Relaxed structures from a DFT study of these cases:
- dichlorobis(cyclopentadienyl)hafnium adsorbed on Cu2O(100) with 5.6 bridging OH per nm² (a model of copper's native oxide)
- the reaction HfCp2Cl2 → Hf(C5H5)2Cl* + Cl* (HfCp2Cl2 = dichlorobis(cyclopentadienyl)hafnium) on Cu2O(100) with 5.6 bridging OH per nm² (a model of copper's native oxide)
- the reaction O-H* + HfCp2Cl2 → O-Hf(C5H5)2Cl* + HCl (HfCp2Cl2 = dichlorobis(cyclopentadienyl)hafnium) on Cu2O(100) with 5.6 bridging OH per nm² (a model of copper's native oxide)
- the reaction O-H* + HfCp2Cl2 → O-Hf(C5H5)Cl2* + CpH (HfCp2Cl2 = dichlorobis(cyclopentadienyl)hafnium) on Cu2O(100) with 5.6 bridging OH per nm² (a model of copper's native oxide)

They can include metastable forms and reference structures, such as a clean host or a free molecule. Learned potentials proposed many of the starting structures, and made any amorphous part.

A slab (C10Cl2Cu64H26HfO40), relaxed in r2SCAN+rVV10 with the first 56 atoms held:
143
Lattice="11.9648 0 0 0 11.9648 0 0 0 30" pbc="T T F"
H 2.984 0.804 6.008
H 8.967 0.816 6.012
H 5.975 3.802 6.002
H 11.955 3.81 6.005
H 2.991 6.791 6.003
H 8.97 6.787 6
H -0.001 9.783 6.015
H 5.982 9.79 6.003
O 5.976 2.989 6.521
O 11.957 2.994 6.521
O 2.989 5.976 6.522
O 8.971 5.975 6.521
O 5.98 8.975 6.521
O 11.962 8.967 6.53
O 2.984 11.954 6.526
O 8.966 11.963 6.525
Cu 1.565 0.014 7.71
Cu 4.402 0.014 7.711
Cu 7.549 0.019 7.712
Cu 10.384 0.017 7.71
Cu 1.411 3.013 7.706
Cu 4.558 3.011 7.706
Cu 7.394 3.013 7.707
Cu 10.54 3.014 7.707
Cu 1.57 6.001 7.706
Cu 4.406 5.999 7.708
Cu 7.552 5.999 7.706
Cu 10.388 6.001 7.708
Cu 1.416 8.988 7.714
Cu 4.563 8.997 7.706
Cu 7.397 8.995 7.708
Cu 10.542 8.988 7.713
O 5.975 0.001 8.656
O 2.984 2.988 8.651
O 8.967 2.99 8.653
O 5.98 5.982 8.652
O 11.962 5.983 8.652
O 2.992 8.972 8.655
O 8.968 8.971 8.656
O 11.957 11.963 8.655
Cu 2.983 1.487 9.714
Cu 5.978 1.505 9.71
Cu 8.969 1.488 9.714
Cu 11.958 1.503 9.708
Cu 2.985 4.491 9.708
Cu 5.98 4.481 9.716
Cu 8.97 4.493 9.71
Cu 11.96 4.482 9.714
Cu 2.989 7.469 9.715
Cu 5.978 7.486 9.708
Cu 8.969 7.469 9.718
Cu 11.961 7.485 9.71
Cu 2.986 10.476 9.71
Cu 5.977 10.464 9.718
Cu 8.969 10.476 9.71
Cu 11.958 10.46 9.715
O 5.999 2.991 10.793
O 11.934 2.991 10.786
O 2.995 5.978 10.79
O 8.971 5.977 10.797
O 0.004 8.968 10.787
O 5.998 8.97 10.791
O 3.001 11.961 10.789
O 8.941 11.963 10.789
Cu 1.489 2.968 11.818
Cu 4.49 2.977 11.843
Cu 1.505 8.971 11.847
Cu 10.442 11.962 11.848
Cu 7.468 0.001 11.889
Cu 7.476 2.984 11.888
Cu 10.459 2.988 11.882
Cu 1.546 5.983 11.926
Cu 4.47 5.99 11.887
Cu 7.481 5.974 11.875
Cu 10.467 5.961 11.868
Cu 4.51 8.978 11.869
Cu 7.498 8.964 11.855
Cu 10.481 8.959 11.861
Cu 1.502 11.951 11.855
Cu 4.477 11.951 11.889
O 2.981 2.978 12.886
O 0.004 5.972 12.932
O 5.98 5.988 12.943
O 8.991 8.949 12.931
O 3.001 8.965 12.907
O 11.95 11.953 12.894
O 8.969 2.986 12.959
O 5.975 11.959 12.96
Cu 2.985 1.397 13.836
Cu 0.101 1.551 13.847
Cu 5.995 4.388 13.849
Cu 2.987 4.598 13.798
Cu 11.957 7.565 13.842
Cu 9.025 1.41 13.897
Cu 5.925 1.567 13.905
Cu 0.158 4.402 13.867
Cu 8.95 4.551 13.911
Cu 3.109 7.395 13.878
Cu 9.002 7.379 13.886
Cu 6.133 7.57 13.871
Cu 6.103 10.389 13.899
Cu 11.962 10.391 13.857
Cu 2.966 10.538 13.861
Cu 9.046 10.531 13.869
O 0.237 2.967 15.022
O 11.938 8.974 15.034
O 2.864 11.958 15.033
O 5.934 3.001 15.062
H 4.397 5.854 15.076
O 3.428 5.954 15.108
O 8.903 5.975 15.085
O 6.249 8.97 15.079
O 9.041 11.942 15.06
H 1.118 2.935 15.437
H 7.144 8.988 15.444
H 5.089 3.042 15.545
H 0.814 8.957 15.529
H 9.863 11.944 15.568
H 9.669 5.957 15.671
H 3.602 11.945 15.655
H 0.045 6.886 16.362
Cl 2.804 8.458 16.408
H 6.06 5.358 16.508
Cl 3.073 3.482 16.569
H 0.34 4.266 16.848
H 5.453 7.923 17.013
Hf 2.965 6.012 17.314
C 0.464 6.439 17.254
C 5.514 5.733 17.366
C 0.628 5.068 17.508
C 5.224 7.081 17.65
C 4.996 4.938 18.42
C 0.959 7.156 18.379
H 5.051 3.864 18.485
H 0.98 8.228 18.481
C 1.266 4.926 18.768
C 4.495 7.126 18.864
H 1.545 3.992 19.231
C 4.382 5.795 19.35
C 1.424 6.223 19.317
H 4.117 8.017 19.339
H 3.917 5.485 20.271
H 1.849 6.462 20.278

A slab (C10Cl2Cu64H26HfO40), relaxed in r2SCAN+rVV10 with the first 56 atoms held:
143
Lattice="11.9648 0 0 0 11.9648 0 0 0 30" pbc="T T F"
H 2.984 0.804 6.008
H 8.967 0.816 6.012
H 5.975 3.802 6.002
H 11.955 3.81 6.005
H 2.991 6.791 6.003
H 8.97 6.787 6
H -0.001 9.783 6.015
H 5.982 9.79 6.003
O 5.976 2.989 6.521
O 11.957 2.994 6.521
O 2.989 5.976 6.522
O 8.971 5.975 6.521
O 5.98 8.975 6.521
O 11.962 8.967 6.53
O 2.984 11.954 6.526
O 8.966 11.963 6.525
Cu 1.565 0.014 7.71
Cu 4.402 0.014 7.711
Cu 7.549 0.019 7.712
Cu 10.384 0.017 7.71
Cu 1.411 3.013 7.706
Cu 4.558 3.011 7.706
Cu 7.394 3.013 7.707
Cu 10.54 3.014 7.707
Cu 1.57 6.001 7.706
Cu 4.406 5.999 7.708
Cu 7.552 5.999 7.706
Cu 10.388 6.001 7.708
Cu 1.416 8.988 7.714
Cu 4.563 8.997 7.706
Cu 7.397 8.995 7.708
Cu 10.542 8.988 7.713
O 5.975 0.001 8.656
O 2.984 2.988 8.651
O 8.967 2.99 8.653
O 5.98 5.982 8.652
O 11.962 5.983 8.652
O 2.992 8.972 8.655
O 8.968 8.971 8.656
O 11.957 11.963 8.655
Cu 2.983 1.487 9.714
Cu 5.978 1.505 9.71
Cu 8.969 1.488 9.714
Cu 11.958 1.503 9.708
Cu 2.985 4.491 9.708
Cu 5.98 4.481 9.716
Cu 8.97 4.493 9.71
Cu 11.96 4.482 9.714
Cu 2.989 7.469 9.715
Cu 5.978 7.486 9.708
Cu 8.969 7.469 9.718
Cu 11.961 7.485 9.71
Cu 2.986 10.476 9.71
Cu 5.977 10.464 9.718
Cu 8.969 10.476 9.71
Cu 11.958 10.46 9.715
O 6.014 2.99 10.791
O 11.922 2.99 10.786
O 2.978 5.977 10.789
O 9.004 5.978 10.788
O 0.009 8.97 10.794
O 6.002 8.969 10.79
O 2.934 11.963 10.792
O 8.965 11.962 10.791
Cu 7.459 0.003 11.847
Cu 1.459 3 11.839
Cu 4.5 2.988 11.833
Cu 4.488 5.963 11.837
Cu 4.44 11.963 11.846
Cu 7.491 2.977 11.891
Cu 10.455 2.972 11.893
Cu 1.497 5.99 11.879
Cu 7.516 5.951 11.859
Cu 10.483 5.992 11.877
Cu 1.508 8.969 11.863
Cu 4.505 8.97 11.858
Cu 7.503 8.97 11.858
Cu 10.497 8.982 11.886
Cu 10.43 11.949 11.899
Cu 1.443 11.953 11.876
O 5.946 0.005 12.895
O 2.98 3.013 12.87
O 5.999 5.921 12.887
O 3.01 8.97 12.927
O 8.994 8.986 12.938
O 8.975 2.968 12.979
O 0.006 6.004 12.955
O 11.921 11.942 12.966
Cu 2.932 1.454 13.835
Cu 5.963 1.586 13.839
Cu 3.007 7.372 13.845
Cu 6.05 7.494 13.82
Cu 6.026 10.365 13.797
Cu 2.936 10.577 13.831
Cu 8.861 1.398 13.923
Cu 0.023 1.564 13.886
Cu 0.033 4.419 13.88
Cu 5.956 4.381 13.878
Cu 3.023 4.557 13.859
Cu 9.013 4.555 13.898
Cu 9.012 7.412 13.881
Cu 0.104 7.566 13.916
Cu 0.091 10.38 13.922
Cu 8.863 10.541 13.905
O 2.888 0.043 15.02
O 6.091 8.929 14.971
O 0.043 2.995 15.058
O 5.954 2.976 15.072
O 3.027 5.962 15.059
O 9.01 5.991 15.06
O 0.168 8.97 15.116
O 8.795 11.944 15.103
H 3.733 0.037 15.498
H 5.109 2.943 15.538
H 0.879 2.994 15.54
H 3.876 5.994 15.518
H 5.253 8.926 15.462
H 9.834 5.993 15.563
H 1.027 8.972 15.56
H 7.94 11.947 15.556
Cl 5.642 11.927 16.725
Cl 3.424 8.973 16.771
H 7.386 9.419 17.113
H 1.92 11.732 17.348
H 5.718 7.475 17.802
C 6.892 9.331 18.069
H 3.741 1.484 18.283
Hf 4.622 10.41 18.32
C 2.432 11.657 18.297
C 6 8.306 18.429
C 3.399 0.593 18.785
H 1.653 9.752 19.145
C 6.967 10.244 19.153
C 2.305 10.606 19.242
H 7.558 11.148 19.175
C 5.493 8.587 19.723
C 3.904 0.09 20.007
C 6.12 9.776 20.18
H 4.785 7.985 20.273
C 3.205 10.85 20.298
H 4.663 0.553 20.62
H 5.966 10.247 21.139
H 3.343 10.231 21.171

A slab (C10Cl2Cu64H26HfO40), relaxed in r2SCAN+rVV10 with the first 56 atoms held:
143
Lattice="11.9648 0 0 0 11.9648 0 0 0 30" pbc="T T F"
H 2.984 0.804 6.008
H 8.967 0.816 6.012
H 5.975 3.802 6.002
H 11.955 3.81 6.005
H 2.991 6.791 6.003
H 8.97 6.787 6
H -0.001 9.783 6.015
H 5.982 9.79 6.003
O 5.976 2.989 6.521
O 11.957 2.994 6.521
O 2.989 5.976 6.522
O 8.971 5.975 6.521
O 5.98 8.975 6.521
O 11.962 8.967 6.53
O 2.984 11.954 6.526
O 8.966 11.963 6.525
Cu 1.565 0.014 7.71
Cu 4.402 0.014 7.711
Cu 7.549 0.019 7.712
Cu 10.384 0.017 7.71
Cu 1.411 3.013 7.706
Cu 4.558 3.011 7.706
Cu 7.394 3.013 7.707
Cu 10.54 3.014 7.707
Cu 1.57 6.001 7.706
Cu 4.406 5.999 7.708
Cu 7.552 5.999 7.706
Cu 10.388 6.001 7.708
Cu 1.416 8.988 7.714
Cu 4.563 8.997 7.706
Cu 7.397 8.995 7.708
Cu 10.542 8.988 7.713
O 5.975 0.001 8.656
O 2.984 2.988 8.651
O 8.967 2.99 8.653
O 5.98 5.982 8.652
O 11.962 5.983 8.652
O 2.992 8.972 8.655
O 8.968 8.971 8.656
O 11.957 11.963 8.655
Cu 2.983 1.487 9.714
Cu 5.978 1.505 9.71
Cu 8.969 1.488 9.714
Cu 11.958 1.503 9.708
Cu 2.985 4.491 9.708
Cu 5.98 4.481 9.716
Cu 8.97 4.493 9.71
Cu 11.96 4.482 9.714
Cu 2.989 7.469 9.715
Cu 5.978 7.486 9.708
Cu 8.969 7.469 9.718
Cu 11.961 7.485 9.71
Cu 2.986 10.476 9.71
Cu 5.977 10.464 9.718
Cu 8.969 10.476 9.71
Cu 11.958 10.46 9.715
O 5.987 2.99 10.791
O 11.939 2.991 10.787
O 2.986 5.977 10.787
O 9.001 5.978 10.795
O 5.991 8.971 10.79
O 11.934 8.969 10.791
O 2.988 11.962 10.794
O 8.964 11.962 10.789
Cu 4.504 5.976 11.83
Cu 1.47 2.954 11.851
Cu 4.49 2.952 11.856
Cu 7.469 2.986 11.878
Cu 10.461 2.983 11.877
Cu 1.501 5.977 11.871
Cu 7.505 5.976 11.862
Cu 10.482 5.976 11.889
Cu 1.468 8.999 11.85
Cu 4.493 9.001 11.853
Cu 7.471 8.968 11.881
Cu 10.457 8.97 11.883
Cu 1.493 11.959 11.865
Cu 4.48 11.959 11.873
Cu 7.483 11.96 11.875
Cu 10.451 11.96 11.867
O 2.977 2.908 12.899
O 8.968 2.976 12.945
O 5.997 5.976 12.908
O 2.978 9.043 12.894
O 5.984 11.959 12.936
O 11.954 11.96 12.924
O 0.017 5.977 12.959
O 8.965 8.975 12.953
Cu 3.043 4.52 13.768
Cu 3.043 7.432 13.765
Cu 2.969 1.374 13.905
Cu 8.97 1.408 13.898
Cu 5.969 1.557 13.895
Cu 11.959 1.563 13.879
Cu 0.034 4.401 13.901
Cu 5.955 4.397 13.853
Cu 8.959 4.55 13.885
Cu 8.958 7.398 13.889
Cu 0.035 7.554 13.901
Cu 5.953 7.556 13.852
Cu 5.967 10.397 13.895
Cu 11.958 10.393 13.879
Cu 8.97 10.546 13.901
Cu 2.97 10.576 13.902
O 3.113 5.977 14.895
O 5.863 2.986 15.055
O 11.94 2.973 15.073
O 8.903 5.973 15.058
O 5.858 8.967 15.054
O 11.941 8.982 15.073
O 2.902 11.956 15.13
O 8.931 11.961 15.089
H 3.978 5.978 15.343
H 0.766 2.93 15.627
H 9.684 5.972 15.623
H 0.768 9.026 15.625
H 9.736 11.962 15.621
H 6.621 3.032 15.65
H 6.615 8.92 15.652
H 3.697 11.955 15.677
H 3.922 8.331 16.347
H 3.934 3.623 16.362
H 1.518 4.781 16.599
H 1.506 7.175 16.605
Cl 5.617 5.982 16.944
C 3.385 3.784 17.28
C 3.378 8.176 17.269
C 2.115 4.393 17.411
C 2.109 7.568 17.411
Hf 3.708 5.984 18.457
C 3.856 3.474 18.576
C 3.856 8.494 18.56
H 4.819 3.051 18.816
C 1.79 4.43 18.794
C 1.792 7.54 18.797
H 4.821 8.92 18.791
H 0.873 4.804 19.221
H 0.879 7.168 19.232
C 2.864 3.859 19.508
C 2.87 8.116 19.501
Cl 4.981 5.987 20.484
H 2.938 3.772 20.581
H 2.95 8.21 20.572

A slab (C10Cl2Cu64H26HfO40), relaxed in r2SCAN+rVV10 with the first 56 atoms held:
143
Lattice="11.9648 0 0 0 11.9648 0 0 0 30" pbc="T T F"
H 2.984 0.804 6.008
H 8.967 0.816 6.012
H 5.975 3.802 6.002
H 11.955 3.81 6.005
H 2.991 6.791 6.003
H 8.97 6.787 6
H -0.001 9.783 6.015
H 5.982 9.79 6.003
O 5.976 2.989 6.521
O 11.957 2.994 6.521
O 2.989 5.976 6.522
O 8.971 5.975 6.521
O 5.98 8.975 6.521
O 11.962 8.967 6.53
O 2.984 11.954 6.526
O 8.966 11.963 6.525
Cu 1.565 0.014 7.71
Cu 4.402 0.014 7.711
Cu 7.549 0.019 7.712
Cu 10.384 0.017 7.71
Cu 1.411 3.013 7.706
Cu 4.558 3.011 7.706
Cu 7.394 3.013 7.707
Cu 10.54 3.014 7.707
Cu 1.57 6.001 7.706
Cu 4.406 5.999 7.708
Cu 7.552 5.999 7.706
Cu 10.388 6.001 7.708
Cu 1.416 8.988 7.714
Cu 4.563 8.997 7.706
Cu 7.397 8.995 7.708
Cu 10.542 8.988 7.713
O 5.975 0.001 8.656
O 2.984 2.988 8.651
O 8.967 2.99 8.653
O 5.98 5.982 8.652
O 11.962 5.983 8.652
O 2.992 8.972 8.655
O 8.968 8.971 8.656
O 11.957 11.963 8.655
Cu 2.983 1.487 9.714
Cu 5.978 1.505 9.71
Cu 8.969 1.488 9.714
Cu 11.958 1.503 9.708
Cu 2.985 4.491 9.708
Cu 5.98 4.481 9.716
Cu 8.97 4.493 9.71
Cu 11.96 4.482 9.714
Cu 2.989 7.469 9.715
Cu 5.978 7.486 9.708
Cu 8.969 7.469 9.718
Cu 11.961 7.485 9.71
Cu 2.986 10.476 9.71
Cu 5.977 10.464 9.718
Cu 8.969 10.476 9.71
Cu 11.958 10.46 9.715
O 0 2.991 10.782
O 5.996 2.991 10.792
O 2.997 5.976 10.791
O 8.972 5.979 10.797
O 5.998 8.97 10.792
O 11.934 8.969 10.79
O 2.999 11.963 10.789
O 8.94 11.962 10.789
Cu 1.501 2.984 11.842
Cu 1.49 8.986 11.82
Cu 4.491 8.975 11.844
Cu 10.44 11.956 11.848
Cu 1.499 0.001 11.853
Cu 4.475 0.002 11.891
Cu 4.507 2.977 11.867
Cu 7.496 2.991 11.856
Cu 10.479 2.995 11.859
Cu 1.547 5.969 11.924
Cu 4.472 5.96 11.889
Cu 7.482 5.979 11.875
Cu 10.469 5.992 11.868
Cu 7.473 8.969 11.89
Cu 10.457 8.965 11.884
Cu 7.467 11.951 11.89
O 2.996 2.986 12.903
O 8.99 3.003 12.931
O 0.006 5.984 12.931
O 5.983 5.967 12.944
O 2.982 8.972 12.887
O 11.949 11.963 12.893
O 8.967 8.965 12.96
O 5.974 11.956 12.96
Cu 11.946 4.387 13.836
Cu 2.999 7.36 13.808
Cu 0.097 10.401 13.847
Cu 2.982 10.553 13.836
Cu 2.959 1.414 13.857
Cu 9.04 1.42 13.868
Cu 6.101 1.563 13.897
Cu 11.952 1.562 13.854
Cu 6.131 4.385 13.872
Cu 3.102 4.556 13.875
Cu 9.002 4.571 13.887
Cu 8.952 7.402 13.914
Cu 0.152 7.553 13.868
Cu 5.989 7.565 13.854
Cu 5.92 10.384 13.907
Cu 9.02 10.542 13.896
O 11.92 2.979 15.03
O 0.232 8.988 15.024
O 2.852 11.959 15.029
O 9.029 0.009 15.06
O 6.244 2.983 15.077
O 3.418 5.993 15.111
O 8.904 5.976 15.085
H 4.388 6.08 15.087
O 5.927 8.952 15.066
H 7.138 2.965 15.446
H 1.115 9.018 15.435
H 0.795 2.997 15.527
H 5.082 8.91 15.549
H 9.847 0.008 15.573
H 3.585 0.01 15.656
H 9.667 5.994 15.675
H 0.031 5.112 16.318
Cl 2.788 3.489 16.403
H 6.021 6.638 16.551
Cl 3.066 8.463 16.577
H 0.34 7.717 16.864
H 5.445 4.052 16.988
C 0.443 5.535 17.225
Hf 2.944 5.932 17.319
C 5.48 6.234 17.398
C 0.614 6.899 17.51
C 5.206 4.876 17.645
C 0.918 4.79 18.34
H 0.93 3.717 18.422
C 4.945 6.994 18.469
H 4.982 8.067 18.561
C 1.241 7.009 18.779
C 4.473 4.79 18.854
H 4.1 3.881 19.301
C 1.383 5.7 19.302
H 1.523 7.931 19.263
C 4.341 6.105 19.375
H 1.794 5.436 20.263
H 3.867 6.384 20.301

A slab (C10Cl2Cu64H26HfO40), relaxed in r2SCAN+rVV10 with the first 56 atoms held:
143
Lattice="11.9648 0 0 0 11.9648 0 0 0 30" pbc="T T F"
H 2.984 0.804 6.008
H 8.967 0.816 6.012
H 5.975 3.802 6.002
H 11.955 3.81 6.005
H 2.991 6.791 6.003
H 8.97 6.787 6
H -0.001 9.783 6.015
H 5.982 9.79 6.003
O 5.976 2.989 6.521
O 11.957 2.994 6.521
O 2.989 5.976 6.522
O 8.971 5.975 6.521
O 5.98 8.975 6.521
O 11.962 8.967 6.53
O 2.984 11.954 6.526
O 8.966 11.963 6.525
Cu 1.565 0.014 7.71
Cu 4.402 0.014 7.711
Cu 7.549 0.019 7.712
Cu 10.384 0.017 7.71
Cu 1.411 3.013 7.706
Cu 4.558 3.011 7.706
Cu 7.394 3.013 7.707
Cu 10.54 3.014 7.707
Cu 1.57 6.001 7.706
Cu 4.406 5.999 7.708
Cu 7.552 5.999 7.706
Cu 10.388 6.001 7.708
Cu 1.416 8.988 7.714
Cu 4.563 8.997 7.706
Cu 7.397 8.995 7.708
Cu 10.542 8.988 7.713
O 5.975 0.001 8.656
O 2.984 2.988 8.651
O 8.967 2.99 8.653
O 5.98 5.982 8.652
O 11.962 5.983 8.652
O 2.992 8.972 8.655
O 8.968 8.971 8.656
O 11.957 11.963 8.655
Cu 2.983 1.487 9.714
Cu 5.978 1.505 9.71
Cu 8.969 1.488 9.714
Cu 11.958 1.503 9.708
Cu 2.985 4.491 9.708
Cu 5.98 4.481 9.716
Cu 8.97 4.493 9.71
Cu 11.96 4.482 9.714
Cu 2.989 7.469 9.715
Cu 5.978 7.486 9.708
Cu 8.969 7.469 9.718
Cu 11.961 7.485 9.71
Cu 2.986 10.476 9.71
Cu 5.977 10.464 9.718
Cu 8.969 10.476 9.71
Cu 11.958 10.46 9.715
O 5.988 2.991 10.795
O 11.925 2.991 10.786
O 3.005 5.978 10.792
O 8.972 5.977 10.796
O 0.012 8.969 10.788
O 5.994 8.97 10.792
O 2.997 11.961 10.789
O 8.944 11.963 10.789
Cu 1.476 2.974 11.824
Cu 4.476 2.982 11.845
Cu 1.513 8.967 11.849
Cu 10.443 11.962 11.849
Cu 7.47 0.007 11.886
Cu 7.462 2.987 11.894
Cu 10.449 2.992 11.883
Cu 1.554 5.982 11.924
Cu 4.477 5.981 11.895
Cu 7.486 5.966 11.878
Cu 10.47 5.968 11.865
Cu 4.512 8.974 11.879
Cu 7.497 8.966 11.852
Cu 10.488 8.962 11.861
Cu 1.499 11.954 11.855
Cu 4.474 11.953 11.887
O 2.967 2.991 12.891
O 0.01 5.972 12.925
O 5.99 5.977 12.949
O 3.004 8.953 12.919
O 8.993 8.956 12.923
O 11.95 11.954 12.896
O 5.975 0.002 12.953
O 8.958 2.994 12.961
Cu 2.964 1.404 13.835
Cu 0.115 4.388 13.844
Cu 2.993 4.597 13.825
Cu 9.013 1.415 13.895
Cu 0.069 1.55 13.853
Cu 5.892 1.571 13.901
Cu 5.958 4.389 13.876
Cu 8.965 4.559 13.913
Cu 3.099 7.386 13.896
Cu 9.009 7.39 13.882
Cu 0.017 7.55 13.859
Cu 6.129 7.574 13.854
Cu 0.009 10.388 13.851
Cu 6.085 10.396 13.89
Cu 2.965 10.532 13.861
Cu 9.038 10.535 13.865
O 0.152 2.969 15.026
O 0.016 8.973 15.031
O 2.845 11.958 15.024
O 5.845 2.993 15.074
H 4.381 5.865 15.12
O 3.411 5.958 15.139
O 8.929 5.988 15.082
O 6.217 8.973 15.065
O 9.021 11.945 15.057
H 1.011 2.952 15.486
H 4.968 3.02 15.5
H 0.871 8.972 15.504
H 7.101 9.002 15.456
H 9.837 11.95 15.573
H 9.706 5.977 15.656
H 3.573 11.953 15.657
H 0.126 4.75 16.458
H 5.897 6.941 16.508
Cl 2.794 8.452 16.472
Cl 3.005 3.467 16.554
H 0.142 7.417 16.757
H 5.648 4.349 17.168
C 0.494 5.3 17.313
Hf 2.926 6.004 17.346
C 5.421 6.544 17.395
C 0.5 6.694 17.473
C 5.287 5.188 17.743
C 4.809 7.323 18.408
H 4.736 8.397 18.415
C 1.06 4.721 18.484
H 1.2 3.668 18.661
C 1.1 6.993 18.725
C 4.558 5.116 18.956
H 1.27 7.981 19.122
C 1.398 5.764 19.361
C 4.293 6.446 19.378
H 4.28 4.21 19.473
H 1.832 5.64 20.339
H 3.793 6.743 20.285

A slab (C10Cl2Cu64H26HfO40), relaxed in r2SCAN+rVV10 with the first 56 atoms held:
143
Lattice="11.9648 0 0 0 11.9648 0 0 0 30" pbc="T T F"
H 2.984 0.804 6.008
H 8.967 0.816 6.012
H 5.975 3.802 6.002
H 11.955 3.81 6.005
H 2.991 6.791 6.003
H 8.97 6.787 6
H -0.001 9.783 6.015
H 5.982 9.79 6.003
O 5.976 2.989 6.521
O 11.957 2.994 6.521
O 2.989 5.976 6.522
O 8.971 5.975 6.521
O 5.98 8.975 6.521
O 11.962 8.967 6.53
O 2.984 11.954 6.526
O 8.966 11.963 6.525
Cu 1.565 0.014 7.71
Cu 4.402 0.014 7.711
Cu 7.549 0.019 7.712
Cu 10.384 0.017 7.71
Cu 1.411 3.013 7.706
Cu 4.558 3.011 7.706
Cu 7.394 3.013 7.707
Cu 10.54 3.014 7.707
Cu 1.57 6.001 7.706
Cu 4.406 5.999 7.708
Cu 7.552 5.999 7.706
Cu 10.388 6.001 7.708
Cu 1.416 8.988 7.714
Cu 4.563 8.997 7.706
Cu 7.397 8.995 7.708
Cu 10.542 8.988 7.713
O 5.975 0.001 8.656
O 2.984 2.988 8.651
O 8.967 2.99 8.653
O 5.98 5.982 8.652
O 11.962 5.983 8.652
O 2.992 8.972 8.655
O 8.968 8.971 8.656
O 11.957 11.963 8.655
Cu 2.983 1.487 9.714
Cu 5.978 1.505 9.71
Cu 8.969 1.488 9.714
Cu 11.958 1.503 9.708
Cu 2.985 4.491 9.708
Cu 5.98 4.481 9.716
Cu 8.97 4.493 9.71
Cu 11.96 4.482 9.714
Cu 2.989 7.469 9.715
Cu 5.978 7.486 9.708
Cu 8.969 7.469 9.718
Cu 11.961 7.485 9.71
Cu 2.986 10.476 9.71
Cu 5.977 10.464 9.718
Cu 8.969 10.476 9.71
Cu 11.958 10.46 9.715
O 6.01 2.989 10.788
O 11.925 2.99 10.786
O 2.962 5.977 10.789
O 9 5.978 10.79
O 0.001 8.97 10.797
O 5.995 8.97 10.788
O 2.983 11.963 10.792
O 8.954 11.962 10.792
Cu 1.469 3.002 11.831
Cu 4.509 2.991 11.843
Cu 4.469 5.963 11.841
Cu 7.473 0 11.882
Cu 7.487 2.976 11.884
Cu 10.456 2.98 11.889
Cu 1.483 5.992 11.883
Cu 7.504 5.957 11.853
Cu 10.477 5.994 11.884
Cu 1.504 8.965 11.861
Cu 4.503 8.969 11.862
Cu 7.487 8.967 11.865
Cu 10.482 8.967 11.884
Cu 10.445 11.944 11.866
Cu 1.48 11.952 11.855
Cu 4.477 11.963 11.87
O 5.972 0.008 12.943
O 2.986 3.018 12.865
O 5.985 5.928 12.881
O 3.006 8.964 12.926
O 8.978 8.962 12.94
O 11.946 11.939 12.926
O 8.971 2.974 12.97
O 11.961 6.006 12.968
Cu 2.919 1.454 13.816
Cu 6.051 7.493 13.829
Cu 6.056 10.372 13.844
Cu 2.931 10.571 13.825
Cu 9.016 1.395 13.905
Cu 0.021 1.557 13.86
Cu 5.993 1.587 13.883
Cu 0.02 4.41 13.878
Cu 6.006 4.392 13.878
Cu 2.992 4.559 13.854
Cu 9.021 4.555 13.9
Cu 2.993 7.371 13.851
Cu 9.006 7.392 13.89
Cu 0.088 7.577 13.918
Cu 0.087 10.382 13.9
Cu 9.003 10.53 13.895
O 2.85 0.044 14.997
O 6.12 8.917 14.991
O 0.037 2.977 15.051
O 5.968 2.999 15.086
O 2.963 5.957 15.056
O 9.031 5.977 15.082
O 0.153 8.988 15.116
O 9.045 11.941 15.092
H 3.681 0.057 15.501
H 0.883 2.978 15.516
H 5.291 8.918 15.495
H 9.9 11.935 15.54
H 6.788 2.981 15.595
H 3.784 5.966 15.563
H 9.872 5.985 15.556
H 1.016 8.984 15.554
Cl 3.376 8.918 16.738
Cl 5.545 11.883 16.713
H 1.729 11.556 17.17
H 7.242 9.365 17.254
H 3.443 1.449 18.007
H 5.546 7.468 18.039
C 2.213 11.574 18.135
C 6.724 9.337 18.202
Hf 4.456 10.436 18.303
C 3.125 0.587 18.572
C 5.818 8.341 18.611
H 1.5 9.699 19.106
C 6.773 10.324 19.221
C 2.109 10.589 19.153
H 7.363 11.227 19.191
C 3.618 0.201 19.843
C 5.277 8.715 19.866
C 2.963 10.959 20.211
C 5.894 9.935 20.253
H 4.336 0.745 20.438
H 4.552 8.156 20.438
H 3.105 10.415 21.132
H 5.713 10.475 21.169
